Relaxed surfaces of AsLiMg (F-43m)

Miller indices refer to the conventional cell with roughly a = 6.2 Å. A slab's termination, or an adsorbate's site, needn't be the most stable one. Unless it was free, the lattice is the bulk crystal's, which may come from another functional.

A (211) slab (20 As, 20 Li and 20 Mg atoms), relaxed in r2SCAN with the first 18 atoms held:
60
Lattice="8.7278 0 0 0 10.6893 0 0 0 26.9175" pbc="T T F"
Mg 0 0.891 12.199
Mg 4.364 0.891 12.199
As 0 3.563 12.199
As 4.364 3.563 12.199
Li 0 8.908 12.199
Li 4.364 8.908 12.199
As 2.182 0 13.459
As 6.546 0 13.459
Li 2.182 5.345 13.459
Li 6.546 5.345 13.459
Mg 2.182 8.017 13.459
Mg 6.546 8.017 13.459
Li 0 1.782 14.718
Li 4.364 1.782 14.718
Mg 0 4.454 14.718
Mg 4.364 4.454 14.718
As 0 7.126 14.718
As 4.364 7.126 14.718
Li 4.364 4.04 7.305
As 0 7.111 7.49
Mg 0 4.618 7.581
As 2.187 3.32 8.373
As 6.541 3.32 8.373
Li 1.485 8.613 8.905
Li 7.242 8.613 8.905
Mg 2.167 0.826 8.988
Mg 6.561 0.826 8.988
Li 4.364 2.56 9.548
Li 0 2.547 9.629
As 4.364 10.365 9.748
Mg 4.364 7.724 9.845
As 0 10.495 9.864
Mg 0 6.616 9.969
Mg 2.288 4.451 10.679
Mg 6.439 4.451 10.679
As 2.252 7.031 11.124
As 6.476 7.031 11.124
Li 2.168 2.586 13.227
Li 6.56 2.586 13.227
As 2.142 3.399 15.939
As 6.586 3.399 15.939
Mg 2.319 0.557 16.054
Mg 6.409 0.557 16.054
Li 1.498 8.355 16.293
Li 7.23 8.355 16.293
Li 0 6.241 17.022
Li 4.364 5.894 17.12
Mg 4.364 8.502 17.188
Mg 0 2.42 17.333
As 0 10.454 17.322
As 4.364 0.335 17.661
Mg 1.79 4.521 18.522
Mg 6.938 4.521 18.522
As 2.266 7.073 18.496
As 6.461 7.073 18.496
Mg 0 8.314 18.914
Li 1.925 0.903 18.974
Li 6.802 0.903 18.974
As 0 3.129 19.75
Li 4.364 7.162 19.882

A (100) slab (10 As, 10 Li and 10 Mg atoms), relaxed in r2SCAN with the first 16 atoms held:
30
Lattice="6.1715 0 0 0 6.1715 0 0 0 29.7487" pbc="T T F"
Li 0 0 11.789
As 3.086 0 11.789
As 0 3.086 11.789
Li 3.086 3.086 11.789
Mg 4.629 1.543 13.331
Mg 1.543 4.629 13.331
As 0 0 14.874
Li 3.086 0 14.874
Li 0 3.086 14.874
As 3.086 3.086 14.874
Mg 1.543 1.543 16.417
Mg 4.629 4.629 16.417
Li 0 0 17.96
As 3.086 0 17.96
As 0 3.086 17.96
Li 3.086 3.086 17.96
Li 3.641 0.556 8.17
Li 5.616 2.53 8.17
As 6.128 0.043 8.728
As 3.129 3.043 8.728
Mg 1.543 4.629 9.844
Mg 1.543 1.543 10.123
Mg 4.629 4.629 10.122
Mg 4.629 1.543 19.626
Mg 1.543 4.629 19.626
Mg 1.543 1.543 19.904
As 3.129 3.129 21.021
As 6.128 6.129 21.021
Li 5.616 3.641 21.579
Li 3.641 5.616 21.579

A (211) slab (10 As, 10 Li and 10 Mg atoms), relaxed in r2SCAN with the first 12 atoms held:
30
Lattice="4.3639 0 0 0 10.6893 0 0 0 25.6577" pbc="T T F"
Li 2.182 1.782 10.939
Mg 2.182 4.454 10.939
As 2.182 7.126 10.939
Mg 0 0.891 12.199
As 0 3.563 12.199
Li 0 8.908 12.199
As 2.182 0 13.459
Li 2.182 5.345 13.459
Mg 2.182 8.017 13.459
Li 0 1.782 14.718
Mg 0 4.454 14.718
As 0 7.126 14.718
As 0 7.094 7.023
Mg 0 4.636 7.577
Li 2.182 6.515 8.096
Mg 2.182 0.634 8.499
As 2.182 3.31 8.473
Mg 0 8.019 9.383
Li 0 2.561 9.533
As 0 10.67 9.771
Li 0 6.206 11.978
As 2.182 3.352 15.719
Mg 2.182 0.598 16.141
Li 2.182 7.679 16.168
Li 0 6.227 17.096
As 0 0.257 17.721
Mg 2.182 4.431 17.998
Mg 0 8.483 18.492
As 2.182 6.932 18.571
Li 2.182 0.458 18.962

A (211) slab (10 As, 10 Li and 10 Mg atoms), relaxed in r2SCAN with the first 12 atoms held:
30
Lattice="4.3639 0 0 0 10.6893 0 0 0 25.6577" pbc="T T F"
Li 2.182 1.782 10.939
Mg 2.182 4.454 10.939
As 2.182 7.126 10.939
Mg 0 0.891 12.199
As 0 3.563 12.199
Li 0 8.908 12.199
As 2.182 0 13.459
Li 2.182 5.345 13.459
Mg 2.182 8.017 13.459
Li 0 1.782 14.718
Mg 0 4.454 14.718
As 0 7.126 14.718
As 0 7.109 7.014
Mg 0 4.662 7.612
Li 2.182 6.593 7.974
Mg 2.182 0.629 8.502
As 2.182 3.306 8.479
Mg 0 8.002 9.381
Li 0 2.55 9.525
As 0 10.662 9.779
Li 0 6.205 11.974
As 2.182 3.325 15.696
Mg 2.182 0.589 16.13
Li 2.182 7.727 16.174
Li 0 6.269 17.098
As 0 0.255 17.711
Mg 2.182 4.499 17.912
Mg 0 8.499 18.506
As 2.182 6.959 18.583
Li 2.182 0.421 18.948

A (311) slab (16 As, 16 Li and 16 Mg atoms), relaxed in r2SCAN with the first 20 atoms held:
48
Lattice="7.5585 0 0 2.5195 8.3562 0 0 0 29.2061" pbc="T T F"
As 5.039 3.039 11.812
As 6.299 7.217 11.812
Mg 2.519 3.798 12.277
Mg 3.779 7.976 12.277
Li 6.299 0.38 12.742
Li 7.558 4.558 12.742
As 1.26 1.899 13.673
As 2.519 6.077 13.673
Mg 6.299 2.659 14.138
Mg 7.558 6.837 14.138
Li 3.779 3.418 14.603
Li 5.039 7.597 14.603
As 5.039 0.76 15.533
As 6.299 4.938 15.533
Mg 2.519 1.519 15.999
Mg 3.779 5.697 15.999
Li 7.558 2.279 16.464
Li 8.818 6.457 16.464
As 2.519 3.798 17.394
As 3.779 7.976 17.394
Li 4.866 3.107 6.903
Li 5.322 7.526 7.226
As 3.515 1.37 8.001
As 4.759 5.291 8.026
Mg 1.317 1.79 9.228
Mg 2.674 6.161 9.22
Li 3.63 3.484 9.438
Mg 4.846 0.709 10.08
Mg 6.264 5.058 10.076
As 8.716 4.235 10.161
As 7.311 0.083 10.257
Li 3.681 1.168 12.942
Li 4.934 5.351 12.922
Mg 6.172 0.357 17.941
Mg 7.556 4.581 17.927
Li 4.789 4.59 18.571
Li 3.95 2.015 18.691
Li 2.624 6.021 18.825
Mg 1.178 1.734 19.161
As 6.369 2.663 19.216
As 7.774 6.721 19.307
Mg 5.354 7.536 19.682
Li 1.957 4.069 20.825
As 2.78 1.521 21.126
Mg 9.48 7.444 21.097
Mg 4.759 3.208 21.191
As 3.951 5.734 21.152
Li 4.636 7.853 22.446

A (311) slab (16 As, 16 Li and 16 Mg atoms), relaxed in r2SCAN with the first 20 atoms held:
48
Lattice="7.5585 0 0 2.5195 8.3562 0 0 0 29.2061" pbc="T T F"
As 5.039 3.039 11.812
As 6.299 7.217 11.812
Mg 2.519 3.798 12.277
Mg 3.779 7.976 12.277
Li 6.299 0.38 12.742
Li 7.558 4.558 12.742
As 1.26 1.899 13.673
As 2.519 6.077 13.673
Mg 6.299 2.659 14.138
Mg 7.558 6.837 14.138
Li 3.779 3.418 14.603
Li 5.039 7.597 14.603
As 5.039 0.76 15.533
As 6.299 4.938 15.533
Mg 2.519 1.519 15.999
Mg 3.779 5.697 15.999
Li 7.558 2.279 16.464
Li 8.818 6.457 16.464
As 2.519 3.798 17.394
As 3.779 7.976 17.394
Li 4.798 3.125 6.875
Li 5.35 7.516 7.289
As 3.504 1.377 8.008
As 4.746 5.286 8.03
Mg 1.305 1.801 9.235
Mg 2.663 6.158 9.23
Li 3.626 3.484 9.431
Mg 4.85 0.709 10.068
Mg 6.263 5.055 10.065
As 8.711 4.237 10.173
As 7.312 0.082 10.261
Li 3.679 1.169 12.933
Li 4.93 5.352 12.909
Mg 6.182 0.356 17.945
Mg 7.557 4.583 17.925
Li 4.787 4.572 18.548
Li 3.965 1.998 18.67
Li 2.634 6.062 18.843
Mg 1.194 1.735 19.132
As 6.378 2.662 19.217
As 7.782 6.723 19.303
Mg 5.364 7.527 19.675
Li 1.977 4.029 20.736
As 2.8 1.501 21.092
As 3.96 5.719 21.129
Mg 4.761 3.191 21.183
Mg 9.345 7.241 21.282
Li 4.596 7.863 22.446

A (210) slab (10 As, 10 Li and 10 Mg atoms), relaxed in r2SCAN with the first 12 atoms held:
30
Lattice="6.1715 0 0 -3.0857 6.8999 0 0 0 27.4298" pbc="T T F"
Mg -1.543 3.45 11.3
As 0 1.38 11.99
Li 3.086 1.38 11.99
Mg 1.543 6.21 12.68
Li 0 4.14 13.37
As 3.086 4.14 13.37
Mg 1.543 2.07 14.06
Li 0 0 14.75
As 3.086 0 14.75
Mg -1.543 4.83 15.44
As 0 2.76 16.13
Li 3.086 2.76 16.13
Li 2.283 1.071 7.293
As -0.042 0.123 7.714
Mg -0.688 2.6 8.178
Mg 1.886 4.857 8.608
As 3.068 2.58 9.295
Li 4.582 0.534 9.82
Mg 1.345 0.328 9.921
As 0.083 5.432 10.585
Li 1.532 3.433 11.188
Li 1.366 4.893 15.66
Mg 4.772 0.731 17.175
As 3.034 5.433 17.404
Mg 1.166 3.435 18.354
As 3.067 1.657 18.822
Mg -0.978 6.198 18.859
Li 3.483 4.035 19.715
As -0.257 4.225 20.318
Li 5.018 1.881 20.472
